Relaxed structures from a DFT study of interstitial H in amorphous In-Zn oxide (In:Zn = 2:1)

They can include metastable forms and reference structures, such as a clean host or a free molecule. Learned potentials proposed many of the starting structures, and made any amorphous part.

A periodic cell (HIn48O96Zn24, charge +1), relaxed in r2SCAN:
169
Lattice="13.0123 0 0 0 13.0123 0 0 0 13.0123" pbc="T T T"
O 8.846 8.598 0.021
O 3.695 1.3 0.613
O 10.721 6.495 0.711
In 2.729 12.296 0.677
O 7.814 11.225 0.804
In 9.288 2.903 0.881
In 4.194 9.363 0.893
Zn 7.49 0.226 0.987
Zn 5.755 4.833 0.956
O 2.729 7.902 0.99
O 0.905 5.59 1.077
O 7.196 6.142 1.123
Zn 9.719 10.987 1.157
Zn 1.201 9.257 1.414
O 0.259 12.091 1.383
In 12.223 1.002 1.514
O 0.962 2.285 1.505
In 7.492 9.078 1.631
O 11.222 2.905 1.69
O 3.984 5.457 1.673
O 2.732 10.523 1.896
O 10.508 12.68 2.1
In 12.984 4.084 2.214
O 5.642 3.094 2.34
O 10.759 9.779 2.289
In 11.106 7.548 2.421
O 8.164 1.213 2.522
In 4.588 1.254 2.573
O 8.661 3.988 2.551
In 2.17 6.681 2.65
O 0.313 7.941 2.565
O 5.426 9.055 2.627
O 5.846 12.618 2.638
O 2.775 0.105 2.758
O 8.784 7.867 2.893
In 12.03 11.409 2.966
In 7.942 5.941 3.091
O 11.579 5.441 3.323
Zn 7.292 2.75 3.366
O 7.758 10.495 3.4
Zn 5.738 10.841 3.408
Zn 10.451 3.897 3.452
In 4.391 4.377 3.51
Zn 9.835 0.811 3.583
Zn 7.602 12.49 3.566
O 12.561 0.572 3.726
In 1.537 1.485 3.837
In 2.606 11.397 3.906
O 6.119 5.514 4.024
O 0.714 10.536 3.989
O 0.444 3.254 4.065
O 2.583 5.254 4.104
O 3.675 2.378 4.198
In 9.55 9.541 4.157
Zn 4.472 8.596 4.287
O 2.621 7.928 4.375
O 11.148 8.09 4.498
O 10.275 2.389 4.641
In 0.401 8.374 4.625
O 4.314 10.575 4.762
O 11.098 11.008 4.83
O 8.919 5.57 4.963
O 8.73 12.909 5.053
Zn 0.903 4.622 5.239
O 7.017 2.633 5.254
Zn 11.908 1.57 5.417
O 1.754 12.929 5.39
In 10.984 6.25 5.525
O 0.13 6.496 5.669
O 5.521 0.14 5.838
O 5.105 7.494 5.829
In 0.006 11.509 5.803
In 3.256 6.364 5.892
In 4.897 2.281 5.979
In 8.998 3.658 6.023
In 6.499 5.758 6.055
O 8.804 9.865 6.086
O 4.641 4.548 6.283
O 0.506 9.412 6.394
In 7.442 0.794 6.543
O 10.934 4.413 6.482
Zn 4.93 11.478 6.472
In 9.882 11.744 6.462
H 7.414 10.232 6.576
O 0.2 2.284 6.715
O 11.671 12.937 6.734
O 1.925 4.977 6.798
O 6.607 10.387 7.186
In 1.535 0.739 7.406
O 8.833 2.162 7.421
O 7.648 4.691 7.392
O 3.237 2.009 7.508
O 7.418 7.42 7.513
O 10.815 7.424 7.459
Zn 0.878 6.536 7.553
O 2.693 7.559 7.622
In 5.523 8.592 7.585
Zn 12.059 8.957 7.574
In 9.162 8.643 7.693
O 1.006 11.58 7.695
O 5.954 1.931 7.803
Zn 3.201 3.967 7.763
O 4.08 10.247 7.759
In 12.104 3.557 7.895
In 2.033 9.637 7.866
O 10.94 10.463 7.924
O 8.492 12.501 7.903
Zn 7.22 3.134 8.557
O 13.001 5.221 8.771
O 0.247 8.058 8.848
In 12.102 12 8.768
In 4.507 1.067 9.039
Zn 9.524 1.372 8.977
In 7.784 6.018 9.115
In 7.456 11.148 9.13
O 0.409 0.705 9.223
O 5.225 7.456 9.245
O 3.091 12.55 9.253
O 3.082 4.954 9.439
O 9.781 5.613 9.529
In 11.544 6.691 9.514
O 8.683 9.443 9.526
O 11.011 2.89 9.566
O 5.802 12.494 9.617
In 3.214 7.142 9.711
O 10.706 0.162 9.911
O 6.531 4.49 9.9
O 2.598 9.33 9.955
In 4.138 10.89 9.975
O 7.995 2.066 10.129
O 5.97 9.957 10.41
O 0.128 11.109 10.428
Zn 1.571 12.562 10.351
In 1.129 4.779 10.576
In 12.231 1.602 10.673
O 4.274 2.237 10.699
Zn 7.032 0.587 10.788
In 4.619 4.348 10.845
Zn 10.44 4.314 10.804
In 0.567 8.886 10.826
O 11.456 8.276 10.889
O 7.799 6.942 11.017
O 8.095 11.85 11.036
O 0.682 2.87 11.247
O 1.625 6.838 11.18
In 6.026 7.927 11.182
O 12.113 5.328 11.253
In 9.742 9.333 11.323
Zn 7.55 3.548 11.362
O 4.485 6.492 11.594
In 9.793 12.846 11.781
O 2.787 4.201 12.102
O 1.562 0.113 12.185
In 6.356 11.125 12.24
O 9.129 4.307 12.282
Zn 5.121 1.826 12.422
O 10.605 10.99 12.366
O 6.187 0.235 12.537
O 11.73 0.599 12.45
O 5.934 3.62 12.482
O 4.11 11.048 12.452
In 12.7 11.561 12.456
In 2.056 2.278 12.679
O 0.561 9.676 12.729
O 8.758 1.287 12.796
In 8.8 6.458 12.811
In 2.868 6.104 12.906
Zn 12.377 6.073 12.943
O 6.045 9.049 13

A periodic cell (HIn48O96Zn24, charge +1), relaxed in HSE06:
169
Lattice="13.0123 0 0 0 13.0123 0 0 0 13.0123" pbc="T T T"
O 8.831 8.605 0.008
O 6.04 9.038 0.004
O 3.692 1.312 0.609
O 10.709 6.53 0.714
In 2.781 12.296 0.661
In 9.32 2.934 0.845
O 7.805 11.221 0.81
Zn 5.757 4.832 0.946
In 4.199 9.357 0.915
Zn 7.519 0.241 0.962
O 2.743 7.889 0.999
O 0.91 5.574 1.094
O 7.203 6.137 1.131
Zn 9.721 11.002 1.162
Zn 1.209 9.254 1.395
O 0.2 12.073 1.391
In 12.198 0.988 1.506
O 0.933 2.272 1.491
In 7.493 9.085 1.636
O 11.22 2.896 1.675
O 3.986 5.451 1.674
O 2.724 10.53 1.888
O 10.494 12.686 2.115
In 12.966 4.06 2.217
O 5.627 3.087 2.336
O 10.739 9.776 2.309
In 11.113 7.543 2.434
O 8.129 1.177 2.544
O 8.63 3.974 2.493
In 4.584 1.251 2.57
In 2.152 6.673 2.645
O 0.316 7.951 2.57
O 5.417 9.048 2.64
O 2.767 0.107 2.743
O 5.809 12.613 2.668
O 8.754 7.862 2.905
In 12.003 11.416 2.983
In 7.931 5.933 3.091
O 11.633 5.437 3.285
Zn 7.286 2.743 3.357
O 7.751 10.486 3.404
Zn 5.722 10.835 3.405
Zn 10.383 3.983 3.468
In 4.39 4.367 3.494
Zn 9.813 0.843 3.588
Zn 7.598 12.481 3.564
O 12.55 0.583 3.713
In 1.522 1.464 3.812
In 2.585 11.404 3.884
O 0.494 3.246 4.048
O 0.703 10.548 4
O 2.611 5.269 4.101
O 6.139 5.476 4.055
O 3.693 2.37 4.194
In 9.541 9.531 4.161
Zn 4.447 8.597 4.3
O 2.604 7.915 4.375
O 11.145 8.074 4.494
O 10.279 2.424 4.636
In 0.398 8.383 4.623
O 9.079 5.456 4.828
O 4.278 10.576 4.753
O 11.099 10.991 4.841
O 8.734 12.91 5.063
Zn 0.918 4.622 5.223
O 7.008 2.625 5.253
Zn 11.906 1.578 5.405
O 1.733 12.939 5.375
In 11.011 6.248 5.54
O 0.137 6.504 5.664
In 0.005 11.5 5.811
O 5.534 0.129 5.863
In 3.216 6.371 5.895
O 5.082 7.465 5.855
In 4.893 2.245 5.971
In 9.014 3.652 6.028
In 6.39 5.691 6.092
O 8.817 9.852 6.091
O 4.601 4.521 6.299
O 0.515 9.408 6.396
In 7.447 0.794 6.544
O 10.927 4.437 6.533
Zn 4.941 11.454 6.457
In 9.887 11.742 6.458
H 7.414 10.218 6.594
O 0.17 2.298 6.733
O 11.685 12.929 6.721
O 1.914 4.975 6.797
O 6.614 10.362 7.199
In 1.499 0.755 7.378
O 8.812 2.175 7.429
O 7.66 4.72 7.353
O 3.222 1.977 7.508
O 10.804 7.439 7.462
Zn 0.868 6.532 7.561
O 7.419 7.426 7.558
O 2.67 7.552 7.63
In 5.537 8.575 7.588
Zn 12.056 8.964 7.576
In 9.156 8.648 7.705
O 4.085 10.221 7.747
O 1.023 11.586 7.685
O 5.936 1.935 7.792
Zn 3.179 3.948 7.765
In 12.109 3.579 7.913
In 2.038 9.637 7.86
O 10.961 10.488 7.916
O 8.49 12.487 7.882
Zn 7.203 3.14 8.539
O 13.005 5.225 8.796
In 12.111 12.01 8.762
O 0.231 8.059 8.86
In 4.507 1.047 9.025
Zn 9.533 1.425 8.997
In 7.81 6.019 9.119
In 7.482 11.158 9.139
O 0.424 0.695 9.219
O 5.186 7.519 9.274
O 3.127 12.521 9.314
O 3.08 4.952 9.444
O 9.797 5.639 9.539
In 11.556 6.705 9.527
O 8.719 9.47 9.533
O 11.038 2.899 9.582
O 5.826 12.489 9.576
In 3.2 7.141 9.713
O 10.715 0.181 9.897
O 6.532 4.512 9.865
O 2.59 9.34 9.939
In 4.173 10.858 9.927
O 7.988 2.083 10.132
O 5.983 9.972 10.443
O 0.114 11.119 10.432
Zn 1.576 12.548 10.358
In 1.137 4.781 10.594
In 12.254 1.595 10.664
O 4.334 2.247 10.658
Zn 7.03 0.585 10.768
Zn 10.466 4.338 10.808
In 4.619 4.35 10.832
In 0.566 8.901 10.816
O 11.458 8.287 10.888
O 7.776 6.93 11.025
O 8.102 11.87 11.04
O 0.702 2.861 11.23
O 1.642 6.837 11.181
In 6.019 7.927 11.199
Zn 7.542 3.575 11.344
O 12.135 5.341 11.271
In 9.757 9.34 11.337
O 4.489 6.479 11.594
In 9.81 12.853 11.759
O 2.786 4.191 12.106
O 1.576 0.096 12.206
O 9.13 4.33 12.267
In 6.358 11.134 12.257
O 11.746 0.594 12.429
Zn 5.113 1.836 12.411
O 10.601 11.003 12.365
O 6.199 0.251 12.528
O 5.929 3.637 12.459
O 4.148 11.045 12.513
In 12.702 11.555 12.462
In 2.033 2.276 12.697
O 0.556 9.67 12.712
O 8.812 1.289 12.81
In 8.788 6.476 12.819
In 2.882 6.093 12.909
Zn 12.374 6.081 12.969

A periodic cell (In48O96Zn24), relaxed in r2SCAN:
168
Lattice="13.0123 0 0 0 13.0123 0 0 0 13.0123" pbc="T T T"
O 8.871 8.56 0.02
O 6.061 9.018 0.028
O 3.709 1.295 0.663
O 10.736 6.456 0.716
O 7.848 11.216 0.777
In 2.722 12.276 0.766
In 9.307 2.87 0.912
Zn 7.519 0.201 1.003
Zn 5.776 4.806 0.978
O 2.764 7.886 1.018
In 4.225 9.362 0.985
O 0.931 5.588 1.08
O 7.22 6.103 1.148
Zn 9.744 10.967 1.177
Zn 1.231 9.243 1.44
O 0.313 12.078 1.395
In 12.26 0.988 1.527
O 0.981 2.271 1.477
In 7.527 9.056 1.625
O 11.246 2.879 1.705
O 4.008 5.432 1.694
O 2.72 10.478 2.002
O 10.553 12.657 2.108
In 0.01 4.058 2.202
O 10.814 9.753 2.28
O 5.674 3.078 2.368
In 11.145 7.497 2.427
O 8.215 1.212 2.523
In 4.619 1.233 2.605
O 8.697 3.974 2.578
O 0.342 7.918 2.582
In 2.195 6.673 2.673
O 5.476 9.017 2.683
O 5.894 12.607 2.659
O 2.808 0.084 2.824
O 8.823 7.839 2.884
In 12.082 11.387 2.973
In 7.969 5.924 3.115
O 11.64 5.41 3.313
Zn 7.329 2.733 3.388
O 7.823 10.491 3.356
Zn 5.808 10.815 3.435
Zn 10.495 3.885 3.474
In 4.42 4.364 3.538
Zn 9.882 0.788 3.597
Zn 7.642 12.48 3.584
O 12.597 0.558 3.743
In 1.567 1.462 3.904
O 0.746 10.524 4.038
In 2.651 11.372 3.989
O 0.496 3.241 4.058
O 2.611 5.248 4.124
O 6.153 5.494 4.06
In 9.604 9.516 4.135
O 3.707 2.365 4.226
Zn 4.494 8.586 4.337
O 2.631 7.922 4.41
O 11.188 8.053 4.489
In 0.41 8.359 4.641
O 10.313 2.371 4.657
O 4.392 10.562 4.785
O 11.13 11.023 4.816
O 8.977 5.549 4.969
O 8.763 12.904 5.063
Zn 0.899 4.621 5.235
O 7.047 2.625 5.272
O 1.778 12.903 5.437
Zn 11.911 1.511 5.464
In 10.986 6.257 5.583
O 0.134 6.476 5.69
O 5.568 0.128 5.844
In 13.006 11.495 5.826
In 3.256 6.345 5.923
O 5.097 7.466 5.867
In 4.927 2.256 6.005
In 9.031 3.647 6.036
O 8.928 9.814 6.031
In 6.495 5.737 6.099
O 4.651 4.527 6.306
O 0.433 9.379 6.416
O 10.972 4.397 6.506
Zn 5.121 11.405 6.499
In 9.86 11.682 6.474
In 7.475 0.779 6.556
O 0.231 2.224 6.74
O 1.92 4.938 6.805
O 11.642 12.912 6.756
O 8.864 2.157 7.434
O 7.677 4.662 7.407
O 6.584 10.377 7.386
In 1.587 0.679 7.463
O 3.262 2 7.524
O 7.402 7.342 7.516
O 10.748 7.415 7.498
Zn 0.867 6.503 7.572
O 2.653 7.506 7.649
In 5.57 8.609 7.591
Zn 11.984 8.943 7.604
In 9.053 8.661 7.665
O 3.983 10.206 7.684
O 0.979 11.541 7.714
O 5.977 1.915 7.829
Zn 3.205 3.95 7.776
In 12.14 3.514 7.908
In 1.967 9.574 7.871
O 8.536 12.53 7.949
O 10.914 10.466 7.993
Zn 7.265 3.107 8.569
O 12.998 5.204 8.788
In 12.106 11.983 8.792
O 0.224 8.058 8.859
Zn 9.516 1.278 8.965
In 4.52 1.086 9.073
In 7.788 5.989 9.143
In 7.461 11.125 9.128
O 3.071 12.575 9.195
O 0.424 0.667 9.258
O 5.224 7.474 9.257
O 3.092 4.938 9.452
In 11.528 6.673 9.526
O 11.037 2.864 9.577
O 9.776 5.586 9.585
O 8.656 9.377 9.561
O 5.776 12.496 9.649
In 3.226 7.135 9.725
In 4.172 10.87 9.756
O 10.724 0.139 9.947
O 6.531 4.449 9.908
O 2.601 9.328 9.958
O 8.015 2.037 10.141
Zn 1.603 12.519 10.379
O 5.905 9.966 10.485
O 0.148 11.082 10.452
In 1.14 4.765 10.59
In 12.243 1.578 10.694
Zn 7.049 0.562 10.802
O 4.23 2.221 10.752
Zn 10.459 4.27 10.823
In 0.576 8.866 10.846
In 4.625 4.336 10.866
O 11.471 8.235 10.93
O 8.093 11.83 11.032
O 7.758 6.885 11.052
O 0.717 2.84 11.23
O 1.633 6.83 11.191
In 6.017 7.932 11.205
O 12.128 5.295 11.268
In 9.756 9.312 11.325
Zn 7.563 3.518 11.375
O 4.49 6.473 11.602
In 9.798 12.809 11.8
O 2.791 4.197 12.118
O 1.611 0.078 12.204
O 9.142 4.269 12.303
In 6.312 11.127 12.27
O 10.625 10.962 12.375
O 11.755 0.565 12.47
Zn 5.128 1.809 12.46
O 5.945 3.601 12.495
In 12.722 11.537 12.474
O 6.214 0.243 12.555
In 2.095 2.245 12.66
O 4.155 11.07 12.688
O 8.786 1.265 12.806
In 8.811 6.424 12.819
O 0.566 9.644 12.758
In 2.883 6.096 12.926
Zn 12.398 6.062 12.945

A periodic cell (HIn48O96Zn24, charge -1), relaxed in r2SCAN:
169
Lattice="13.0123 0 0 0 13.0123 0 0 0 13.0123" pbc="T T T"
O 8.851 8.479 0.039
O 3.677 1.321 0.535
In 2.792 12.261 0.577
O 10.695 6.353 0.688
In 4.238 9.398 0.837
In 9.189 2.751 0.872
Zn 5.738 4.804 0.942
O 2.768 7.938 0.919
O 7.782 11.101 0.901
O 0.886 5.685 1.015
O 7.137 6.171 1.129
Zn 7.299 0.095 1.189
Zn 9.69 11.077 1.244
Zn 1.24 9.318 1.322
O 0.894 2.345 1.439
O 0.218 12.159 1.419
In 12.155 1.037 1.555
O 11.161 2.913 1.642
O 3.969 5.482 1.646
In 7.487 8.964 1.637
O 2.848 10.585 1.895
In 12.917 4.164 2.082
O 10.45 12.685 2.175
O 8.171 1.402 2.299
O 5.599 3.175 2.331
In 11.135 7.478 2.337
O 10.793 9.791 2.259
O 5.691 12.693 2.35
In 4.515 1.336 2.512
O 8.655 4.031 2.521
O 0.362 8.037 2.488
In 2.194 6.741 2.589
O 5.474 9.157 2.565
O 2.703 0.193 2.697
O 8.872 7.82 2.862
In 12.049 11.443 2.977
In 7.962 5.935 3.078
Zn 5.91 11.064 3.235
Zn 7.268 2.779 3.308
O 11.508 5.404 3.306
Zn 10.441 3.769 3.402
In 4.393 4.456 3.535
Zn 9.383 0.584 3.606
O 7.73 10.277 3.591
O 12.576 0.61 3.728
In 1.502 1.555 3.801
In 2.68 11.482 3.842
O 0.431 3.341 3.955
O 6.105 5.625 3.999
O 0.791 10.581 3.983
O 2.583 5.347 4.074
In 9.705 9.471 4.129
O 3.638 2.448 4.17
O 2.678 8.009 4.331
Zn 4.538 8.733 4.254
O 11.265 8.063 4.389
O 10.119 2.248 4.583
In 0.455 8.425 4.584
O 4.42 10.698 4.663
O 11.186 11.018 4.84
O 8.848 5.651 5
O 8.553 12.622 5.121
O 7.003 2.64 5.193
Zn 0.909 4.67 5.166
Zn 11.817 1.577 5.347
Zn 7.494 10.847 5.41
O 1.782 12.991 5.379
In 10.987 6.266 5.469
O 0.157 6.532 5.608
O 5.441 0.213 5.835
O 5.125 7.604 5.841
In 0.09 11.538 5.787
In 4.869 2.32 5.942
In 3.264 6.453 5.862
In 8.953 3.69 5.95
In 6.529 5.881 6.024
O 9.043 9.792 6.093
O 4.645 4.609 6.201
O 10.938 4.369 6.317
O 0.515 9.419 6.404
In 7.426 0.836 6.47
Zn 4.808 11.554 6.461
In 9.99 11.768 6.499
O 0.127 2.332 6.645
O 1.942 5.012 6.728
O 11.737 12.959 6.736
O 6.524 10.6 7.035
O 7.598 4.714 7.334
O 10.854 7.428 7.32
In 1.482 0.835 7.354
O 8.83 2.207 7.365
O 3.222 2.042 7.496
Zn 0.839 6.534 7.513
O 7.502 7.499 7.561
O 2.585 7.564 7.612
In 5.663 8.734 7.575
Zn 12.085 8.952 7.607
Zn 3.199 4.005 7.703
O 4.055 10.267 7.74
O 1.043 11.614 7.693
O 5.945 1.964 7.754
In 12.006 3.586 7.85
In 9.279 8.72 7.903
In 2.048 9.668 7.867
O 8.565 12.617 7.895
O 10.961 10.487 7.962
Zn 7.224 3.148 8.508
O 12.976 5.227 8.698
In 12.152 12.008 8.774
Zn 9.501 1.347 8.932
In 4.531 1.073 9.003
O 0.136 8.1 9.023
In 7.391 11.292 8.993
In 7.835 5.988 9.073
H 8.274 9.718 9.052
O 0.44 0.744 9.211
O 5.235 7.49 9.154
O 9.803 5.403 9.348
O 3.14 12.54 9.276
O 3.072 4.944 9.397
O 11.004 2.861 9.536
In 11.46 6.702 9.453
In 3.255 7.114 9.642
O 5.833 12.549 9.646
O 6.505 4.48 9.845
O 10.733 0.151 9.888
O 10.183 8.327 9.868
O 2.678 9.317 9.925
In 4.185 10.903 10.016
O 7.987 2.078 10.056
O 6.025 9.928 10.326
Zn 1.599 12.588 10.32
O 0.133 11.12 10.429
In 1.082 4.824 10.536
In 12.221 1.61 10.662
O 4.263 2.226 10.665
In 4.608 4.324 10.814
Zn 10.438 4.299 10.801
Zn 7.175 0.614 10.917
O 7.758 6.802 11.011
In 0.815 8.954 10.951
O 8.141 11.786 10.969
O 1.709 6.832 11.142
In 6.044 7.888 11.119
O 0.628 2.93 11.236
O 12.059 5.424 11.172
Zn 7.533 3.552 11.3
O 4.508 6.461 11.531
In 10.331 9.045 11.768
In 9.846 12.744 11.751
O 2.778 4.202 12.062
O 12.227 8.277 12.114
O 1.57 0.161 12.154
In 6.473 11.063 12.186
O 9.106 4.223 12.268
O 11.739 0.611 12.448
Zn 5.138 1.761 12.357
O 4.208 11.046 12.357
O 6.203 0.168 12.533
O 5.931 3.589 12.457
O 10.727 10.979 12.489
In 12.81 11.654 12.466
O 8.733 1.177 12.653
In 2.02 2.303 12.653
O 1.284 10.168 12.664
In 8.758 6.342 12.818
Zn 12.424 6.443 12.777
In 2.888 6.103 12.869
O 6.075 9.001 12.931

A periodic cell (HIn48O96Zn24, charge -1), relaxed in HSE06:
169
Lattice="13.0123 0 0 0 13.0123 0 0 0 13.0123" pbc="T T T"
O 8.846 8.481 0.035
O 3.675 1.333 0.531
In 2.857 12.278 0.549
O 10.684 6.39 0.695
In 4.246 9.394 0.841
In 9.19 2.744 0.869
Zn 5.739 4.812 0.936
O 2.786 7.931 0.934
O 7.774 11.092 0.902
O 0.89 5.681 1.029
Zn 7.292 0.1 1.179
O 7.141 6.173 1.151
Zn 9.694 11.081 1.242
Zn 1.257 9.32 1.327
O 0.862 2.344 1.399
O 0.166 12.146 1.425
In 12.14 1.029 1.544
O 11.153 2.902 1.639
O 3.963 5.479 1.646
In 7.487 8.966 1.634
O 2.855 10.611 1.864
In 12.918 4.146 2.075
O 10.441 12.69 2.185
O 8.16 1.411 2.294
O 5.586 3.171 2.327
O 10.778 9.793 2.282
O 5.672 12.702 2.342
In 11.136 7.46 2.361
In 4.51 1.342 2.509
O 8.64 4.038 2.49
O 0.368 8.038 2.501
In 2.184 6.738 2.587
O 5.473 9.158 2.563
O 2.7 0.206 2.695
O 8.848 7.821 2.871
In 12.026 11.454 2.992
In 7.958 5.933 3.094
Zn 5.912 11.067 3.221
Zn 7.263 2.792 3.306
O 11.553 5.393 3.282
Zn 10.414 3.804 3.385
In 4.386 4.448 3.518
Zn 9.375 0.609 3.606
O 7.723 10.278 3.605
O 12.567 0.628 3.715
In 1.493 1.535 3.802
In 2.663 11.486 3.812
O 0.496 3.341 3.929
O 6.118 5.577 4.026
O 0.79 10.591 3.986
O 2.612 5.367 4.074
In 9.698 9.463 4.13
O 3.663 2.442 4.173
O 2.669 8.005 4.332
Zn 4.522 8.74 4.257
O 11.256 8.05 4.388
O 10.117 2.28 4.586
In 0.449 8.429 4.586
O 4.392 10.708 4.642
O 8.947 5.591 4.937
O 11.199 11.009 4.852
Zn 0.917 4.68 5.149
O 8.572 12.634 5.136
O 6.997 2.636 5.195
Zn 11.811 1.581 5.344
Zn 7.523 10.86 5.427
O 1.76 13.001 5.375
In 10.995 6.265 5.489
O 0.155 6.539 5.603
In 0.098 11.527 5.795
O 5.466 0.202 5.857
In 4.869 2.29 5.94
In 3.233 6.465 5.866
O 5.111 7.575 5.86
In 8.97 3.696 5.959
In 6.427 5.808 6.055
O 9.066 9.793 6.096
O 4.617 4.587 6.226
O 10.944 4.384 6.357
O 0.524 9.415 6.405
Zn 4.822 11.527 6.446
In 7.434 0.846 6.471
In 10.006 11.769 6.502
O 0.103 2.342 6.663
O 1.936 5.015 6.723
O 11.753 12.948 6.728
O 6.527 10.569 7.035
In 1.453 0.849 7.337
O 7.609 4.744 7.317
O 10.849 7.436 7.323
O 8.812 2.223 7.371
O 3.209 2.017 7.496
Zn 0.826 6.527 7.518
O 7.505 7.515 7.621
O 2.57 7.561 7.619
In 5.672 8.718 7.58
Zn 12.083 8.954 7.609
Zn 3.183 3.993 7.705
O 4.059 10.247 7.736
O 1.056 11.612 7.688
O 5.927 1.972 7.75
In 12.012 3.604 7.872
In 9.277 8.723 7.906
In 2.058 9.668 7.861
O 8.567 12.617 7.878
O 10.978 10.502 7.961
Zn 7.207 3.157 8.5
O 12.979 5.231 8.719
In 12.161 12.009 8.774
Zn 9.497 1.372 8.941
In 4.531 1.058 8.998
O 0.118 8.095 9.032
In 7.406 11.296 8.982
In 7.856 5.996 9.086
H 8.293 9.74 9.066
O 0.447 0.73 9.203
O 5.203 7.531 9.178
O 3.172 12.519 9.33
O 3.073 4.945 9.4
O 9.812 5.424 9.373
O 11.022 2.865 9.547
In 11.461 6.72 9.482
In 3.242 7.112 9.644
O 5.854 12.546 9.611
O 6.508 4.501 9.828
O 10.739 0.16 9.875
O 10.166 8.334 9.868
O 2.66 9.322 9.915
In 4.201 10.873 10.004
O 7.98 2.089 10.062
O 6.031 9.932 10.348
Zn 1.598 12.574 10.32
O 0.123 11.13 10.434
In 1.088 4.823 10.544
In 12.235 1.603 10.648
O 4.309 2.238 10.636
In 4.609 4.33 10.807
Zn 10.447 4.305 10.815
Zn 7.174 0.599 10.89
In 0.802 8.953 10.94
O 7.74 6.791 11.031
O 8.147 11.791 10.964
O 1.718 6.826 11.143
In 6.038 7.885 11.127
O 0.661 2.909 11.191
O 12.075 5.414 11.181
Zn 7.529 3.572 11.294
O 4.506 6.455 11.536
In 9.858 12.745 11.731
In 10.318 9.048 11.765
O 2.775 4.197 12.066
O 12.2 8.254 12.051
O 1.591 0.144 12.168
In 6.484 11.064 12.185
Zn 5.136 1.774 12.349
O 9.101 4.231 12.278
O 11.756 0.604 12.425
O 5.924 3.607 12.443
O 4.225 11.036 12.367
O 6.206 0.174 12.516
O 10.72 10.98 12.48
In 12.815 11.65 12.472
O 8.769 1.163 12.663
In 2.006 2.301 12.65
O 1.24 10.133 12.654
In 8.745 6.348 12.836
Zn 12.412 6.446 12.781
In 2.891 6.098 12.87
O 6.071 8.997 12.934
